Relaxed structures from a DFT study of C at the Σ5 (310)[001] symmetric tilt grain boundary in bcc Nb

They can include metastable forms and reference structures, such as a clean host or a free molecule. Learned potentials proposed many of the starting structures, and made any amorphous part.

A slab (Nb139), relaxed in r2SCAN with the first 20 atoms held:
139
Lattice="8.2586 5.2232 0 -8.2586 5.2232 0 0 0 40.94" pbc="T T F"
Nb -5.344 5.446 17.657
Nb -2.041 5.446 17.657
Nb 1.263 5.446 17.657
Nb 4.566 5.446 17.657
Nb 7.87 5.446 17.657
Nb -4.001 3.389 18.913
Nb -0.698 3.389 18.913
Nb 2.606 3.389 18.913
Nb -2.349 8.612 18.913
Nb 0.954 8.612 18.913
Nb -6.488 6 19.934
Nb -3.185 6 19.934
Nb 0.119 6 19.934
Nb 3.422 6 19.934
Nb 6.726 6 19.934
Nb -2.894 2.826 21.197
Nb 0.41 2.826 21.197
Nb 3.713 2.826 21.197
Nb -1.242 8.05 21.197
Nb 2.061 8.05 21.197
Nb -2.074 2.431 6.496
Nb 1.23 2.432 6.496
Nb -3.725 7.655 6.496
Nb -0.422 7.655 6.496
Nb 2.882 7.655 6.496
Nb -0.423 0.37 7.287
Nb -5.378 5.593 7.287
Nb -2.074 5.593 7.287
Nb 1.229 5.593 7.287
Nb 4.532 5.593 7.287
Nb -3.724 3.407 8.338
Nb -0.421 3.407 8.337
Nb 2.883 3.407 8.337
Nb -2.072 8.63 8.337
Nb 1.231 8.63 8.337
Nb -2.069 1.31 9.368
Nb 1.235 1.309 9.368
Nb -3.72 6.533 9.368
Nb -0.417 6.533 9.368
Nb 2.887 6.533 9.368
Nb -5.368 4.431 10.453
Nb -2.065 4.431 10.453
Nb 1.239 4.431 10.453
Nb 4.542 4.43 10.453
Nb -0.413 9.654 10.453
Nb -0.405 2.316 11.497
Nb 2.898 2.316 11.497
Nb -2.057 7.539 11.497
Nb 1.246 7.539 11.497
Nb 4.55 7.539 11.497
Nb -7.012 5.449 12.521
Nb -3.708 5.449 12.521
Nb -0.405 5.449 12.521
Nb 2.898 5.448 12.521
Nb 6.202 5.449 12.521
Nb -2.061 3.357 13.566
Nb 1.243 3.357 13.566
Nb 4.546 3.357 13.566
Nb -0.409 8.58 13.566
Nb 2.894 8.58 13.566
Nb -0.407 1.253 14.623
Nb -5.362 6.476 14.623
Nb -2.059 6.476 14.623
Nb 1.245 6.476 14.623
Nb 4.548 6.476 14.623
Nb -3.739 4.356 15.658
Nb -0.436 4.356 15.659
Nb 2.867 4.356 15.658
Nb 6.171 4.356 15.658
Nb 1.216 9.58 15.658
Nb -2.079 2.309 16.735
Nb 1.225 2.309 16.734
Nb -3.73 7.533 16.735
Nb -0.427 7.532 16.735
Nb 2.877 7.533 16.734
Nb -4.592 4.924 22.113
Nb -1.287 4.923 22.118
Nb 2.018 4.924 22.11
Nb 5.323 4.924 22.118
Nb 0.364 10.147 22.118
Nb -1.301 1.757 23.2
Nb 2.003 1.755 23.194
Nb -2.953 6.976 23.192
Nb 0.35 6.976 23.19
Nb 3.655 6.977 23.195
Nb -2.933 3.872 24.223
Nb 0.376 3.872 24.223
Nb 3.682 3.875 24.224
Nb -1.277 9.1 24.231
Nb 2.02 9.099 24.224
Nb 0.364 0.744 25.284
Nb -4.589 5.963 25.272
Nb -1.289 5.961 25.279
Nb 2.014 5.962 25.269
Nb 5.32 5.966 25.285
Nb -1.286 2.826 26.339
Nb 2.021 2.833 26.328
Nb -2.932 8.058 26.33
Nb 0.36 8.06 26.327
Nb 3.662 8.054 26.329
Nb -6.257 4.927 27.36
Nb -2.945 4.923 27.367
Nb 0.367 4.922 27.365
Nb 3.676 4.926 27.362
Nb 6.968 4.932 27.403
Nb 0.35 1.796 28.428
Nb -4.593 7.018 28.405
Nb -1.298 7.027 28.385
Nb 1.997 7.02 28.404
Nb 5.31 7.019 28.428
Nb -4.611 3.899 29.42
Nb -1.301 3.893 29.441
Nb 2.011 3.897 29.422
Nb 5.311 3.918 29.485
Nb 0.347 9.142 29.481
Nb -6.26 6.015 30.481
Nb -2.954 6.016 30.49
Nb 0.34 6.016 30.489
Nb 3.649 6.014 30.483
Nb 6.952 6.004 30.575
Nb 3.648 2.898 31.534
Nb 1.989 8.121 31.533
Nb -2.958 2.871 31.562
Nb 0.339 2.874 31.563
Nb -1.308 8.124 31.579
Nb -4.628 4.967 32.542
Nb 2.005 4.968 32.541
Nb -1.311 5.02 32.559
Nb 5.289 4.996 32.676
Nb 0.35 10.223 32.674
Nb -2.955 7.179 33.545
Nb 0.333 7.179 33.547
Nb 2.017 1.909 33.617
Nb 3.619 7.131 33.616
Nb -1.309 2 33.689
Nb -6.227 3.959 34.413
Nb -2.974 4.028 34.388
Nb 0.352 4.033 34.391
Nb 3.604 3.96 34.415

A slab (CNb140), relaxed in r2SCAN with the first 20 atoms held:
141
Lattice="8.2586 5.2232 0 -8.2586 5.2232 0 0 0 40.94" pbc="T T F"
Nb -5.344 5.446 17.656
Nb -2.041 5.446 17.656
Nb 1.263 5.446 17.656
Nb 4.566 5.446 17.656
Nb 7.87 5.446 17.656
Nb -4.002 3.389 18.913
Nb -0.698 3.389 18.913
Nb 2.606 3.389 18.913
Nb -2.349 8.612 18.913
Nb 0.954 8.612 18.913
Nb -6.489 6 19.934
Nb -3.185 6 19.934
Nb 0.119 6 19.934
Nb 3.422 6 19.934
Nb 6.726 6 19.934
Nb -2.894 2.827 21.197
Nb 0.409 2.827 21.197
Nb 3.713 2.826 21.197
Nb -1.242 8.05 21.197
Nb 2.061 8.05 21.197
Nb -2.086 2.435 6.496
Nb 1.217 2.435 6.496
Nb -3.738 7.659 6.496
Nb -0.435 7.659 6.496
Nb 2.869 7.659 6.496
Nb -0.435 0.374 7.286
Nb -5.39 5.598 7.286
Nb -2.087 5.598 7.286
Nb 1.217 5.598 7.286
Nb 4.52 5.598 7.286
Nb -3.735 3.411 8.337
Nb -0.432 3.411 8.337
Nb 2.872 3.411 8.337
Nb -2.084 8.634 8.337
Nb 1.22 8.634 8.337
Nb 1.224 1.314 9.367
Nb -3.731 6.537 9.367
Nb -0.427 6.537 9.367
Nb 2.876 6.537 9.367
Nb 6.179 6.537 9.368
Nb -5.378 4.434 10.452
Nb -2.074 4.434 10.452
Nb 1.229 4.434 10.452
Nb 4.532 4.434 10.452
Nb -0.423 9.657 10.452
Nb -0.413 2.319 11.497
Nb 2.89 2.319 11.497
Nb -2.065 7.542 11.497
Nb 1.239 7.542 11.497
Nb 4.542 7.542 11.497
Nb -7.018 5.452 12.52
Nb -3.715 5.452 12.52
Nb -0.411 5.451 12.52
Nb 2.892 5.452 12.52
Nb 6.196 5.452 12.52
Nb -2.065 3.359 13.566
Nb 1.238 3.359 13.566
Nb 4.541 3.359 13.566
Nb -0.414 8.582 13.565
Nb 2.89 8.582 13.565
Nb -0.41 1.255 14.622
Nb -5.365 6.477 14.622
Nb -2.062 6.478 14.622
Nb 1.242 6.478 14.622
Nb 4.545 6.478 14.622
Nb -3.741 4.357 15.658
Nb -0.438 4.357 15.658
Nb 2.866 4.357 15.658
Nb 6.169 4.358 15.658
Nb 1.214 9.581 15.658
Nb -2.079 2.31 16.734
Nb 1.224 2.31 16.734
Nb -3.731 7.533 16.734
Nb -0.428 7.533 16.734
Nb 2.875 7.533 16.734
Nb -4.589 4.922 22.115
Nb -1.283 4.922 22.115
Nb 2.018 4.924 22.116
Nb 5.321 4.922 22.114
Nb 0.364 10.148 22.117
Nb -1.3 1.754 23.198
Nb 2.005 1.754 23.191
Nb -2.949 6.974 23.194
Nb 0.353 6.977 23.196
Nb 3.657 6.979 23.193
Nb -2.929 3.874 24.226
Nb 0.38 3.873 24.229
Nb 3.684 3.878 24.22
Nb -1.276 9.097 24.229
Nb 2.026 9.098 24.224
Nb 0.366 0.743 25.277
Nb -4.588 5.965 25.28
Nb -1.279 5.96 25.275
Nb 2.022 5.968 25.274
Nb 5.323 5.968 25.282
Nb -1.284 2.831 26.34
Nb 2.024 2.828 26.318
Nb -2.928 8.053 26.322
Nb 0.368 8.056 26.34
Nb 3.667 8.057 26.328
Nb -6.247 4.923 27.362
Nb -2.935 4.92 27.36
Nb 0.374 4.918 27.37
Nb 3.673 4.928 27.368
Nb 6.965 4.929 27.383
Nb 0.356 1.783 28.416
Nb -4.598 7.021 28.384
Nb -1.297 7.025 28.42
Nb 2.013 7.027 28.412
Nb 5.309 7.029 28.434
Nb 1.989 3.907 29.429
Nb -4.608 3.9 29.461
Nb -1.301 3.888 29.457
Nb 5.326 3.925 29.452
Nb 0.351 9.118 29.465
Nb -6.279 5.99 30.497
Nb -2.943 5.998 30.483
Nb 0.322 6.016 30.472
Nb 3.684 6.019 30.485
Nb 6.956 6.01 30.529
Nb 3.648 2.847 31.403
Nb 0.349 2.848 31.563
Nb -2.94 2.867 31.599
Nb -1.334 8.099 31.588
Nb 1.986 8.083 31.572
Nb -4.614 5.013 32.611
Nb -1.294 4.969 32.574
Nb 2.012 4.97 32.552
Nb 0.329 10.172 32.616
Nb 5.208 4.939 32.752
C 3.646 3.51 33.538
Nb -1.308 1.92 33.698
Nb 2.034 2.033 33.695
Nb 0.39 7.065 33.683
Nb -2.975 7.232 33.663
Nb 3.678 7.211 33.655
Nb -2.943 4.15 34.448
Nb -6.246 3.995 34.459
Nb -1.152 9.165 34.481
Nb 0.246 3.898 34.553
Nb 2.905 4.823 34.926

A slab (Nb140), relaxed in r2SCAN with the first 20 atoms held:
140
Lattice="8.2586 5.2232 0 -8.2586 5.2232 0 0 0 40.94" pbc="T T F"
Nb -5.344 5.446 17.656
Nb -2.041 5.446 17.656
Nb 1.263 5.446 17.656
Nb 4.566 5.446 17.656
Nb 7.87 5.446 17.656
Nb -4.002 3.389 18.913
Nb -0.698 3.389 18.913
Nb 2.606 3.389 18.913
Nb -2.349 8.612 18.913
Nb 0.954 8.612 18.913
Nb -6.489 6 19.934
Nb -3.185 6 19.934
Nb 0.119 6 19.934
Nb 3.422 6 19.934
Nb 6.726 6 19.934
Nb -2.894 2.827 21.197
Nb 0.409 2.827 21.197
Nb 3.713 2.826 21.197
Nb -1.242 8.05 21.197
Nb 2.061 8.05 21.197
Nb -2.096 2.437 6.496
Nb 1.207 2.436 6.496
Nb -3.748 7.66 6.496
Nb -0.445 7.66 6.496
Nb 2.859 7.66 6.496
Nb -0.445 0.375 7.286
Nb -5.4 5.599 7.286
Nb -2.096 5.598 7.286
Nb 1.207 5.599 7.286
Nb 4.51 5.599 7.286
Nb -3.744 3.412 8.337
Nb -0.441 3.412 8.337
Nb 2.862 3.412 8.337
Nb -2.093 8.635 8.337
Nb 1.211 8.635 8.337
Nb 1.216 1.314 9.368
Nb -3.739 6.538 9.368
Nb -0.436 6.538 9.368
Nb 2.868 6.538 9.368
Nb 6.171 6.538 9.368
Nb -5.386 4.435 10.453
Nb -2.082 4.435 10.453
Nb 1.221 4.435 10.453
Nb 4.525 4.435 10.453
Nb -0.431 9.658 10.453
Nb -0.42 2.32 11.497
Nb 2.884 2.32 11.497
Nb -2.071 7.543 11.497
Nb 1.232 7.543 11.497
Nb 4.535 7.543 11.497
Nb -7.024 5.452 12.521
Nb -3.72 5.452 12.521
Nb -0.417 5.452 12.521
Nb 2.886 5.452 12.521
Nb 6.19 5.452 12.521
Nb -2.07 3.359 13.566
Nb 1.234 3.359 13.566
Nb 4.537 3.359 13.566
Nb -0.418 8.582 13.566
Nb 2.886 8.582 13.566
Nb -0.413 1.254 14.622
Nb -5.368 6.477 14.622
Nb -2.065 6.477 14.622
Nb 1.239 6.477 14.622
Nb 4.542 6.477 14.622
Nb -3.743 4.357 15.658
Nb -0.439 4.357 15.658
Nb 2.864 4.357 15.658
Nb 6.167 4.357 15.658
Nb 1.212 9.581 15.658
Nb -2.08 2.31 16.734
Nb 1.223 2.31 16.734
Nb -3.732 7.533 16.734
Nb -0.429 7.533 16.734
Nb 2.875 7.533 16.734
Nb -4.588 4.924 22.115
Nb -1.285 4.924 22.115
Nb 2.019 4.924 22.115
Nb 5.322 4.924 22.115
Nb 0.367 10.147 22.115
Nb -1.297 1.757 23.195
Nb 2.006 1.757 23.195
Nb -2.949 6.98 23.195
Nb 0.354 6.98 23.195
Nb 3.658 6.98 23.194
Nb -2.925 3.877 24.225
Nb 0.379 3.877 24.225
Nb 3.682 3.877 24.225
Nb -1.273 9.1 24.225
Nb 2.031 9.1 24.225
Nb 0.372 0.741 25.277
Nb -4.583 5.964 25.277
Nb -1.28 5.964 25.277
Nb 2.023 5.964 25.276
Nb 5.327 5.964 25.276
Nb -1.278 2.832 26.33
Nb 2.026 2.832 26.329
Nb -2.929 8.055 26.329
Nb 0.375 8.055 26.33
Nb 3.678 8.055 26.33
Nb -6.233 4.93 27.372
Nb -2.929 4.93 27.372
Nb 0.374 4.93 27.372
Nb 3.677 4.93 27.372
Nb 6.981 4.93 27.372
Nb 0.367 1.804 28.414
Nb -4.588 7.027 28.414
Nb -1.285 7.027 28.414
Nb 2.019 7.027 28.414
Nb 5.322 7.027 28.414
Nb -4.588 3.907 29.447
Nb -1.284 3.907 29.447
Nb 2.019 3.906 29.447
Nb 5.322 3.906 29.447
Nb 0.367 9.13 29.447
Nb -6.247 6.019 30.487
Nb -2.943 6.019 30.487
Nb 0.361 6.019 30.487
Nb 3.664 6.019 30.487
Nb 6.967 6.019 30.487
Nb -2.949 2.894 31.569
Nb 0.354 2.895 31.569
Nb 3.658 2.895 31.57
Nb -1.297 8.118 31.57
Nb 2.006 8.118 31.57
Nb -4.603 4.994 32.599
Nb -1.299 4.994 32.599
Nb 2.004 4.993 32.599
Nb 5.307 4.994 32.599
Nb 0.352 10.217 32.599
Nb -1.302 1.958 33.654
Nb 2.001 1.958 33.653
Nb -2.954 7.182 33.653
Nb 0.349 7.182 33.653
Nb 3.652 7.181 33.654
Nb -6.258 4.023 34.44
Nb -2.954 4.021 34.44
Nb 0.349 4.023 34.44
Nb 3.652 4.022 34.44
Nb -1.303 9.246 34.44
